Computed properties of Na3PS3 (R3m)

Na3PS3 was derived from Cs3PS3 (R3m; itself a constructed crystal) by replacing Cs by Na.

Method
The geometry is from HSE06 (VASP, 520 eV cutoff) under symmetry constraints. Single-point runs followed with G0W0@LDA (ABINIT). Values from r2SCAN (VASP) follow a separate relaxation.

Computing times, on virtual CPUs of a shared Intel Xeon server
Method | k-points | One run
HSE06 (VASP) | 4×4×4 | not given
r2SCAN (VASP) | 7×7×7 | not given
DD-r2SCANH (VASP) | 4×4×4 | not given
G0W0@LDA (ABINIT) | 3×3×3 | 15 min on 8 CPUs
evGW0@r2SCAN (VASP) | 3×3×3 | not given
evGW0+BSE (VASP) | 7×7×7 | not given
One run is the wall time to compute the 7-atom cell from scratch, at fixed geometry with those k-points, plus any analysis of its bands, orbitals and charges, which differs between methods. One run of DD-r2SCANH (VASP) leaves out the run for its permittivity. Semilocal runs correct the energies, forces and stresses of HSE06 (VASP) for a coarse k-mesh, and a single run's time leaves them out. The time of a method with +BSE in its name includes its semilocal bands and screening, but not the run whose gap it borrows.

The G0W0@LDA k-mesh misses a band edge, which was reached by a step of 0.51 eV along the r2SCAN bands. The formation energy's elemental references include orthorhombic P and the S8 molecule. The HSE06 k-mesh is coarse, which can put its gap about 0.05 eV off.

Structure
The crystal is trigonal (R3m). Its primitive cell in fractional coordinates:
a, b, c = 6.073, 6.073, 6.073 Å; α, β, γ = 111.46°, 111.46°, 111.46°
P 0.3532 0.3532 0.3532
S 0.3959 0.3959 0.729
S 0.3959 0.729 0.3959
S 0.729 0.3959 0.3959
Na 0.8531 0.8531 0.3103
Na 0.8531 0.3103 0.8531
Na 0.3103 0.8531 0.8531

Properties
Property | Method and value
Band gap (eV) | HSE06 gives 3.39, G0W0@LDA gives 3.87, r2SCAN gives 2.74
Formation energy (eV/atom) | HSE06 gives −0.910, r2SCAN gives −1.007
Volume per atom (Å³) | HSE06 gives 22.63, r2SCAN gives 21.81

In HSE06 the gap is indirect; the valence edge is mainly S p. The self-consistent evGW0@r2SCAN in the program VASP gives a band gap of 4.35 eV. MS0 in the program VASP has no result, as its relaxation didn't settle in 14 steps. Excitons were added by the Bethe-Salpeter equation (evGW0+BSE, in VASP), on r2SCAN bands moved rigidly to the gap of evGW0@r2SCAN. In tests, such excitons' binding energies lay 10 to 90% above those of published calculations. The ions are held still. In a polar crystal their screening weakens the real binding, at times severalfold if it is well under 1 eV. The equation's k-mesh and limited bands can put its refractive index 5% off, or 10% near the absorption edge. Too narrow a borrowed gap puts the excitons too low by as much, and an index too high. In evGW0+BSE, the lowest direct exciton's binding energy is 0.85 eV and the mean refractive index at 589 nm is 2.10. The binding energy counts from the smallest direct gap, and that exciton is dark or weak.

Stability
At 0 K, PBEsol in the program VASP finds no imaginary vibration at the zone centre, though the machine-learned potential SevenNet-l3i5 finds it unstable against strain.